Relaxed structures: Fm-3m Ni(110) on F-43m CdSe(110)

3 cells of Ni(110) on 1 of CdSe(110), with [1-1-2] along [1-10]; the film is strained by +1.7% and +1.7% in the plane and −1.9% along its normal. The learned potential PET-MAD placed the film on the substrate, for up to three pairs of terminations. DFT then relaxed up to 6 Å on each side of the interface, with the rest of the substrate held and the rest of the film rigid, and the same atoms of each slab alone.

The strained slab of Fm-3m Ni(110) alone (Ni30), relaxed in r2SCAN+rVV10:
30
Lattice="4.3211 0 0 0 6.1109 0 0 0 24" pbc="T T F"
Ni 3.985 1.828 6.642
Ni 1.105 3.865 6.642
Ni 2.545 5.902 6.642
Ni 1.825 1.828 7.732
Ni 3.265 3.865 7.732
Ni 0.384 5.902 7.732
Ni 3.985 1.828 8.963
Ni 1.104 3.865 8.963
Ni 2.545 5.902 8.963
Ni 1.824 1.828 10.181
Ni 3.265 3.865 10.181
Ni 0.384 5.902 10.181
Ni 3.985 1.828 11.392
Ni 1.104 3.865 11.392
Ni 2.545 5.902 11.392
Ni 1.824 1.828 12.602
Ni 3.265 3.865 12.602
Ni 0.384 5.902 12.602
Ni 3.985 1.828 13.805
Ni 1.104 3.865 13.805
Ni 2.544 5.902 13.805
Ni 1.824 1.828 15.009
Ni 3.265 3.865 15.009
Ni 0.384 5.902 15.009
Ni 3.985 1.828 16.212
Ni 1.104 3.865 16.212
Ni 2.544 5.902 16.212
Ni 1.824 1.828 17.416
Ni 3.265 3.865 17.416
Ni 0.384 5.902 17.416
